Computed properties of LiK2AgO2 (I4/mmm)

This crystal was modelled from CsK2AgO2 (I4mm; itself a constructed crystal) by replacing Cs by Li.

Structure relaxed by r2SCAN in the program VASP. Relaxed separately: the hybrid HSE06 (VASP).

Computing times, on virtual CPUs of a shared Intel Xeon server
Method | k-points | One run
r2SCAN (VASP) | 6×6×6 | 2.7 min on 1 CPU
v2-sregTM (VASP) | 6×6×6 | 2.6 min on 1 CPU
r2SCAN+D3(BJ) (VASP) | 6×6×6 | 2.7 min on 1 CPU
HSE12s (VASP) | 3×3×3 | 2.1 min on 8 CPUs
HSE06 (VASP) | 3×3×3 | 90 s on 6 CPUs
One run is the wall time to compute the 6-atom cell from scratch, at fixed geometry with those k-points, plus any analysis of its bands, orbitals and charges, which differs between methods. Semilocal runs correct the energies, forces and stresses of HSE12s (VASP) and HSE06 (VASP) for a coarse k-mesh, and a single run's time leaves them out.

The cell's proportions changed by 35% as it relaxed. For the thermal conductivity, force constants were fitted to randomly displaced supercells, with k-meshes of their own, for the phonons' Boltzmann equation with three-phonon, four-phonon and isotope scattering. The crystal is perfect, ordered and at its 0 K volume, and conduction and scattering by electrons are left out. With r2SCAN or PBEsol, half of about 90 measured crystals came within a fifth and nine in ten within a factor of 2, not counting the softest and most anharmonic, for which no value is given. Heat that tunnels between modes is added, by Wigner's formula. Where no program gave Born charges under r2SCAN, PBEsol's were used, which in eleven tests changed a value by up to 4%. A random alloy can conduct several times less than an ordered one, and tens of times less if its masses differ widely. The HSE06 k-mesh is coarse, which can put its gap about 0.05 eV off.

The crystal is tetragonal (I4/mmm). Its primitive cell in POSCAR format:
LiK2AgO2
1.0
-5.5777 0 0
0 5.5777 0
2.7888 -2.7888 -3.767
O K Ag Li
2 2 1 1
Direct
0.806 0.806 0.6119
0.2717 0.2717 0.5435
0.7889 0.2888 0.5777
0.2888 0.7889 0.5777
0.5389 0.5389 0.0777
0.0388 0.0388 0.0777

At 0 K, PBEsol in the program Quantum ESPRESSO finds no imaginary vibration at the zone centre, though the machine-learned potential PET-OMat-S finds it unstable, with imaginary vibration in a supercell of 48 atoms (down to 59i cm⁻¹).

Property | r2SCAN | HSE06
Band gap (eV) | 2.12 | 3.05
Formation energy (eV/atom) | −1.194 | −1.063
Volume per atom (Å³) | 19.53 | 19.86
Mean lattice thermal conductivity at 300 K (W/(m K)) | 5.56 | n/a

In r2SCAN the gap is indirect; the valence edge is mainly O p and Ag d; the conduction edge is mainly Ag d and O p.